Relaxed crystal structures

Lu3SbO7 (Cmcm), relaxed in HSE06:
{"group": "Cmcm", "cell": {"a": 7.331, "b": 10.335, "c": 7.352}, "sites": [["Lu", "4a", 0, 0, 0], ["Lu", "8g", 0.234, 0.2654, 0.25], ["Sb", "4b", 0, 0.5, 0], ["O", "4c", 0, 0.1382, 0.25], ["O", "4c", 0, 0.4293, 0.25], ["O", "4c", 0, 0.8695, 0.25], ["O", "16h", 0.1975, 0.3747, 0.5309]]}

TaSb3O7 (C2221), relaxed in HSE06:
{"group": "C222_1", "cell": {"a": 7.488, "b": 11.595, "c": 7.624}, "sites": [["Sb", "4a", 0.0619, 0, 0], ["Sb", "8c", 0.2478, 0.2209, 0.7504], ["Ta", "4a", 0.5179, 0, 0], ["O", "4b", 0, 0.2159, 0.25], ["O", "4b", 0, 0.5373, 0.25], ["O", "4b", 0, 0.9155, 0.25], ["O", "8c", 0.1805, 0.3787, 0.0491], ["O", "8c", 0.2085, 0.3932, 0.4545]]}

Ho3TaO7 (C2221), relaxed in HSE06:
{"group": "C222_1", "cell": {"a": 7.502, "b": 10.425, "c": 7.373}, "sites": [["Ho", "4a", 0.0383, 0, 0], ["Ho", "8c", 0.2324, 0.2674, 0.7591], ["Ta", "4a", 0.5019, 0, 0], ["O", "4b", 0, 0.1288, 0.25], ["O", "4b", 0, 0.5693, 0.25], ["O", "4b", 0, 0.86, 0.25], ["O", "8c", 0.1771, 0.3707, 0.045], ["O", "8c", 0.2061, 0.3772, 0.4763]]}
